Relaxed structures: I4/mmm Pt2Si(112) on P-4m2 CdZnTe2(100) [zincblende (110)]

4 cells of Pt2Si(112) on 3 of CdZnTe2(100), with [11-1] along [011]; the film is strained by −1.7% and −5.0% in the plane and +3.7% along its normal. The learned potential PET-MAD placed the film on the substrate, for up to three pairs of terminations. DFT then relaxed up to 6 Å on each side of the interface, with the rest of the substrate held and the rest of the film rigid, and the same atoms of each slab alone.

The interface (15 Cd, 48 Pt, 24 Si, 30 Te and 15 Zn atoms), relaxed in r2SCAN+rVV10:
132
Lattice="4.4305 6.3806 0 -8.861 6.3806 0 0 0 46.08" pbc="T T F"
Te -2.219 4.465 6.634
Te 2.211 4.465 6.634
Te -2.219 10.846 6.634
Cd -4.434 5.92 7.353
Cd -0.004 5.92 7.353
Cd -4.434 12.3 7.353
Zn -2.218 3.23 8.94
Zn 2.213 3.23 8.94
Zn -2.218 9.61 8.94
Te -0.003 1.747 8.999
Te -4.434 8.128 8.999
Te -0.003 8.128 8.999
Cd 0 0 11.203
Te -2.215 4.653 11.203
Te 2.215 4.653 11.203
Cd -4.43 6.381 11.203
Cd 0 6.381 11.203
Te -2.215 11.034 11.203
Te 0 1.727 13.418
Zn -2.215 3.19 13.418
Zn 2.215 3.19 13.418
Te -4.431 8.108 13.418
Te 0 8.108 13.418
Zn -2.215 9.571 13.418
Cd 0 0 15.633
Te -2.215 4.653 15.633
Te 2.215 4.653 15.633
Cd -4.43 6.381 15.633
Cd 0 6.381 15.633
Te -2.215 11.034 15.633
Te 0 1.727 17.849
Zn -2.215 3.19 17.849
Zn 2.215 3.19 17.849
Te -4.431 8.108 17.849
Te 0 8.108 17.849
Zn -2.215 9.571 17.849
Cd 0 0 20.064
Te -2.215 4.653 20.064
Te 2.215 4.653 20.064
Cd -4.43 6.381 20.064
Cd 0 6.381 20.064
Te -2.215 11.034 20.064
Te -4.484 8.116 22.231
Zn -2.215 9.47 22.184
Te 0.027 1.726 22.338
Zn -2.191 3.188 22.269
Te 0.039 8.109 22.258
Zn 2.202 3.271 22.358
Cd -4.486 6.142 24.226
Te -2.125 4.726 24.428
Te -2.263 10.847 24.398
Cd -4.432 12.643 24.422
Te 2.13 4.707 24.618
Cd 0.011 6.516 24.561
Te -4.821 8.101 26.233
Te 0.122 8.429 26.617
Zn -2.508 9.384 26.615
Zn -2.75 4.281 26.968
Zn 2.589 3.809 27.196
Te -8.166 6.602 27.266
Pt -5.766 7.183 28.582
Pt 0.971 2.559 28.798
Pt -3.493 10.537 28.765
Pt 3.182 5.739 28.893
Pt -3.435 5.762 28.924
Pt 0.905 7.331 28.935
Pt -1.346 8.86 28.923
Pt -1.259 4.162 28.973
Si 0.923 4.956 28.981
Si -1.332 1.815 29.103
Si -5.597 4.836 29.074
Si -3.626 8.133 29.173
Si -6.679 8.19 30.803
Pt 2.087 4.205 31.041
Si -2.334 5.011 30.988
Pt -6.697 5.84 31.03
Si -0.123 8.185 31.011
Si -4.515 11.44 30.991
Pt -0.093 1.061 31.081
Pt -4.56 4.185 31.136
Pt -0.095 5.797 31.101
Pt -2.365 7.403 31.125
Pt -2.327 2.607 31.156
Pt -4.522 9.072 31.154
Pt 1.069 2.649 33.13
Si 1.047 5.028 33.146
Pt 3.273 5.839 33.138
Pt -5.638 7.456 33.145
Si -1.165 1.847 33.175
Pt -1.202 4.255 33.162
Si -5.608 5.071 33.157
Pt -3.373 5.84 33.169
Pt 1.004 7.425 33.175
Si -3.41 8.261 33.178
Pt -1.165 9.021 33.181
Pt -3.389 10.68 33.159
Pt -0.07 1.095 35.242
Pt -2.244 2.679 35.243
Pt -4.501 4.285 35.242
Pt 2.145 4.285 35.242
Pt -6.675 5.87 35.243
Pt -0.029 5.87 35.243
Pt -2.286 7.476 35.242
Pt -4.46 9.06 35.243
Si -2.265 5.076 35.257
Si -6.696 8.266 35.257
Si -0.05 8.266 35.257
Si -4.481 11.456 35.257
Pt 1.104 2.723 37.308
Pt -1.145 4.322 37.307
Pt -3.326 5.913 37.308
Pt 3.319 5.913 37.308
Pt -5.575 7.512 37.307
Pt 1.071 7.512 37.307
Pt -1.111 9.104 37.308
Pt -3.36 10.702 37.307
Si -1.129 1.924 37.402
Si -5.56 5.114 37.402
Si 1.086 5.114 37.402
Si -3.344 8.305 37.402
Pt -0.001 1.141 39.386
Pt -2.2 2.748 39.399
Pt -4.432 4.332 39.386
Pt 2.214 4.332 39.386
Pt -6.63 5.938 39.399
Pt 0.016 5.938 39.399
Pt -2.216 7.522 39.386
Pt -4.415 9.128 39.399
Si -2.21 5.137 39.465
Si -6.64 8.328 39.465
Si 0.005 8.328 39.465
Si -4.425 11.518 39.465

The strained slab of I4/mmm Pt2Si(112) alone (48 Pt and 24 Si atoms), relaxed in r2SCAN+rVV10:
72
Lattice="4.4305 6.3806 0 -8.861 6.3806 0 0 0 24" pbc="T T F"
Si -1.156 1.889 6.705
Si -5.587 5.08 6.705
Si 1.059 5.08 6.705
Si -3.372 8.27 6.705
Pt 1.055 2.703 6.844
Pt -1.152 4.266 6.845
Pt -3.376 5.894 6.844
Pt 3.27 5.894 6.844
Pt -5.582 7.456 6.845
Pt 1.063 7.456 6.845
Pt -1.16 9.084 6.844
Pt -3.367 10.646 6.845
Si -2.262 5.082 8.838
Si -6.693 8.272 8.838
Si -0.047 8.272 8.838
Si -4.477 11.463 8.838
Pt -0.063 1.099 8.887
Pt -2.246 2.684 8.888
Pt -4.494 4.29 8.887
Pt 2.152 4.29 8.887
Pt -6.676 5.875 8.888
Pt -0.03 5.875 8.888
Pt -2.278 7.48 8.887
Pt -4.461 9.065 8.888
Si -1.151 1.896 10.938
Si -5.581 5.087 10.938
Si 1.065 5.087 10.938
Si -3.366 8.277 10.938
Pt 1.087 2.689 10.959
Pt -1.173 4.294 10.959
Pt -3.344 5.879 10.959
Pt 3.302 5.879 10.959
Pt -5.604 7.484 10.959
Pt 1.042 7.484 10.959
Pt -1.128 9.07 10.959
Pt -3.388 10.675 10.959
Pt -0.058 1.112 13.034
Pt -2.232 2.697 13.035
Pt -4.489 4.303 13.034
Pt 2.157 4.303 13.034
Si -2.253 5.093 13.048
Pt -6.663 5.887 13.035
Pt -0.017 5.887 13.035
Pt -2.273 7.493 13.034
Si -6.684 8.283 13.048
Si -0.038 8.283 13.048
Pt -4.447 9.077 13.035
Si -4.468 11.474 13.048
Pt 1.116 2.74 15.1
Pt -1.132 4.339 15.099
Pt -3.314 5.931 15.1
Pt 3.332 5.931 15.1
Pt -5.563 7.529 15.099
Pt 1.083 7.529 15.099
Pt -1.099 9.121 15.1
Pt -3.348 10.72 15.099
Si -1.117 1.941 15.194
Si -5.547 5.131 15.194
Si 1.098 5.131 15.194
Si -3.332 8.322 15.194
Pt 0.011 1.159 17.178
Pt -2.187 2.765 17.191
Pt -4.42 4.349 17.178
Pt 2.226 4.349 17.178
Pt -6.618 5.955 17.191
Pt 0.028 5.955 17.191
Pt -2.204 7.539 17.178
Pt -4.403 9.146 17.191
Si -2.197 5.155 17.257
Si -6.628 8.345 17.257
Si 0.018 8.345 17.257
Si -4.413 11.535 17.257

The interface (15 Cd, 48 Pt, 24 Si, 30 Te and 15 Zn atoms), relaxed in r2SCAN+rVV10:
132
Lattice="4.4305 6.3806 0 -8.861 6.3806 0 0 0 46.08" pbc="T T F"
Te -0.002 1.645 6.545
Te -4.432 8.025 6.545
Te -0.002 8.025 6.545
Zn -2.219 2.778 7.334
Zn -6.649 9.159 7.334
Zn -2.218 9.159 7.334
Cd 0.002 0.088 8.889
Cd -4.429 6.468 8.889
Cd 0.001 6.468 8.889
Te -2.216 4.718 9.058
Te 2.215 4.718 9.058
Te -2.216 11.098 9.058
Te 0 1.727 11.213
Zn -2.215 3.19 11.213
Zn 2.215 3.19 11.213
Te -4.431 8.108 11.213
Te 0 8.108 11.213
Zn -2.215 9.571 11.213
Cd 0 0 13.428
Te -2.215 4.653 13.428
Te 2.215 4.653 13.428
Cd -4.43 6.381 13.428
Cd 0 6.381 13.428
Te -2.215 11.034 13.428
Te 0 1.727 15.644
Zn -2.215 3.19 15.644
Zn 2.215 3.19 15.644
Te -4.431 8.108 15.644
Te 0 8.108 15.644
Zn -2.215 9.571 15.644
Cd 0 0 17.859
Te -2.215 4.653 17.859
Te 2.215 4.653 17.859
Cd -4.43 6.381 17.859
Cd 0 6.381 17.859
Te -2.215 11.034 17.859
Te 0 1.727 20.074
Zn -2.215 3.19 20.074
Zn 2.215 3.19 20.074
Te -4.431 8.108 20.074
Te 0 8.108 20.074
Zn -2.215 9.571 20.074
Te -2.3 4.684 22.219
Cd -0.024 6.31 22.231
Te 2.239 4.663 22.287
Te -2.156 11.033 22.303
Cd -4.376 12.712 22.256
Cd -4.459 6.493 22.383
Zn -2.315 2.995 24.219
Te 0.008 1.813 24.356
Te -0.097 7.971 24.489
Zn -6.618 9.591 24.517
Te -4.393 8.177 24.634
Zn -2.181 9.634 24.589
Te -2.602 4.498 26.368
Te -6.606 5.157 26.475
Te 2.402 4.831 26.639
Cd -0.233 6.129 26.577
Cd -0.266 0.781 26.899
Cd -3.528 7.021 27.105
Si -3.273 11.11 28.912
Pt -3.335 3.858 28.957
Pt 1.095 5.482 29.047
Pt -5.406 5.606 28.958
Pt -5.541 10.336 29.032
Pt -1.069 2.278 29.084
Pt -1.132 7.081 29.059
Si 1.129 7.864 29.119
Pt -3.297 8.747 29.112
Si -1.124 4.663 29.19
Pt -7.716 7.099 29.188
Si -5.536 7.986 29.158
Si -4.445 4.69 31.029
Si -0.024 1.489 31.132
Si 2.212 4.692 31.112
Si -2.237 7.902 31.102
Pt -2.236 10.319 31.132
Pt -0.024 3.893 31.221
Pt -2.232 5.484 31.2
Pt -4.481 7.058 31.211
Pt 2.167 7.061 31.209
Pt -6.63 8.704 31.234
Pt 0.014 8.708 31.154
Pt -4.426 11.847 31.2
Pt -1.151 7.089 33.229
Si 1.076 7.872 33.245
Pt -3.326 8.661 33.229
Si -3.345 11.051 33.24
Pt -1.119 2.274 33.255
Pt -3.378 3.888 33.252
Si -1.141 4.681 33.262
Pt -5.551 5.448 33.261
Pt 1.099 5.466 33.273
Pt -7.801 7.072 33.255
Si -5.558 7.858 33.268
Pt -5.582 10.269 33.278
Si -0.04 1.469 35.349
Pt -0.061 3.866 35.336
Si -4.471 4.66 35.349
Si 2.175 4.66 35.349
Pt -2.235 5.45 35.335
Pt -4.492 7.056 35.336
Pt 2.154 7.056 35.336
Si -2.256 7.85 35.349
Pt -6.666 8.64 35.335
Pt -0.02 8.64 35.335
Pt -2.277 10.246 35.336
Pt -4.45 11.831 35.335
Pt -1.161 2.223 37.4
Pt -3.41 3.822 37.401
Pt -5.592 5.414 37.4
Pt 1.054 5.414 37.4
Pt -7.84 7.012 37.401
Pt -1.195 7.012 37.401
Pt -3.376 8.604 37.4
Pt -5.625 10.203 37.401
Si -1.177 4.621 37.495
Si -5.607 7.811 37.495
Si 1.039 7.811 37.495
Si -3.392 11.002 37.495
Pt -0.106 3.797 39.492
Pt -2.304 5.404 39.479
Pt -4.537 6.988 39.492
Pt 2.109 6.988 39.492
Pt -6.735 8.594 39.479
Pt -0.089 8.594 39.479
Pt -2.321 10.178 39.492
Pt -4.52 11.784 39.479
Si -0.096 1.408 39.557
Si -4.527 4.598 39.557
Si 2.119 4.598 39.557
Si -2.311 7.788 39.557
